Relaxed structures from a DFT study of a free-standing 1.05 nm thick (110) film of RuAl (Pm-3m); 5 atomic layers, with 7.9 H atoms/nm² adsorbed in an ordered layer on the top face

They can include metastable forms, forms that only their symmetry keeps from distorting, and reference structures, such as a clean host or a free molecule. Many lattices were held, and may come from another functional.

A film (5 Al, 1 H and 5 Ru atoms), relaxed in PBEsol:
11
Lattice="2.983 0 0 0 4.2186 0 0 0 23.4" pbc="T T F"
Al 1.496 2.137 7.449
Ru 0.006 0.028 7.491
Ru 0.005 2.163 9.547
Al 1.497 0.054 9.584
Al 1.497 2.16 11.627
Ru 0.006 0.057 11.686
Ru 0.005 2.193 13.711
Al 1.497 0.056 13.802
H 0.002 1.436 15.212
Ru 0.005 4.155 15.929
Al 1.496 2.111 16.172

A film (5 Al, 1 H and 5 Ru atoms), relaxed in PBEsol:
11
Lattice="2.983 0 0 0 4.2186 0 0 0 23.4" pbc="T T F"
Ru 0.131 0.118 7.524
Al 1.622 2.223 7.505
Al 1.623 0.072 9.598
Ru 0.132 2.177 9.611
Ru 0.134 0.066 11.689
Al 1.624 2.182 11.711
Al 1.627 0.021 13.774
Ru 0.135 2.148 13.818
Ru 0.145 0.157 15.859
Al 1.632 2.242 15.95
H 0.198 1.277 17.101

A film (5 Al, 1 H and 5 Ru atoms), relaxed in PBEsol:
11
Lattice="2.983 0 0 0 4.2186 0 0 0 23.4" pbc="T T F"
Ru 0.011 0.007 7.492
Al 1.503 2.116 7.487
Al 1.503 0.009 9.571
Ru 0.012 2.117 9.595
Ru 0.011 0.008 11.656
Al 1.503 2.117 11.714
Al 1.503 0.008 13.704
Ru 0.013 2.116 13.853
Ru 0.001 4.215 15.801
Al 1.502 2.106 16.062
H 2.933 4.192 17.419

A film (5 Al, 1 H and 5 Ru atoms), relaxed in PBEsol:
11
Lattice="2.983 0 0 0 4.2186 0 0 0 23.4" pbc="T T F"
Ru 0.01 0.006 7.48
Al 1.502 2.115 7.467
Al 1.5 0.008 9.561
Ru 0.009 2.117 9.562
Al 1.497 2.116 11.646
Ru 0.006 0.006 11.655
Ru 0.003 2.114 13.725
Al 1.494 0.004 13.755
Al 1.492 2.111 15.81
Ru 2.982 0.002 15.9
H 1.49 4.194 16.92

A film (5 Al, 1 H and 5 Ru atoms), relaxed in PBEsol:
11
Lattice="2.983 0 0 0 4.2186 0 0 0 23.4" pbc="T T F"
Al 1.519 2.211 7.448
Ru 0.028 0.107 7.467
Al 1.519 0.071 9.542
Ru 0.028 2.175 9.553
Ru 0.027 0.066 11.631
Al 1.519 2.182 11.652
Al 1.519 0.025 13.715
Ru 0.027 2.151 13.758
Ru 0.027 0.163 15.8
Al 1.519 2.247 15.89
H 0.028 1.285 17.04

A film (5 Al, 1 H and 5 Ru atoms), relaxed in PBEsol:
11
Lattice="2.983 0 0 0 4.2186 0 0 0 23.4" pbc="T T F"
Ru 2.915 0.021 7.532
Al 1.424 2.129 7.512
Al 1.424 0.028 9.616
Ru 2.915 2.138 9.609
Ru 2.915 0.028 11.708
Al 1.424 2.138 11.694
Al 1.424 0.043 13.809
Ru 2.915 2.149 13.777
Al 1.424 2.174 15.864
Ru 2.915 0.054 15.952
H 1.424 0.374 16.94

A film (5 Al, 1 H and 5 Ru atoms), relaxed in r2SCAN:
11
Lattice="2.983 0 0 0 4.2186 0 0 0 23.4" pbc="T T F"
Ru 2.915 0.028 7.497
Al 1.424 2.137 7.52
Al 1.424 0.03 9.599
Ru 2.915 2.14 9.604
Ru 2.915 0.025 11.705
Al 1.424 2.135 11.695
Al 1.424 0.037 13.814
Ru 2.915 2.143 13.787
Al 1.424 2.157 15.858
Ru 2.915 0.04 15.979
H 1.424 0.405 16.956

A film (5 Al, 1 H and 5 Ru atoms, net moment 0.6 μB), relaxed in r2SCAN:
11
Lattice="2.983 0 0 0 4.2186 0 0 0 23.4" pbc="T T F"
Ru 2.915 0.029 7.501
Al 1.424 2.139 7.513
Al 1.424 0.029 9.61
Ru 2.915 2.139 9.596
Ru 2.915 0.024 11.71
Al 1.424 2.134 11.691
Al 1.424 0.034 13.816
Ru 2.915 2.14 13.788
Al 1.424 2.157 15.857
Ru 2.915 0.039 15.98
H 1.424 0.413 16.952
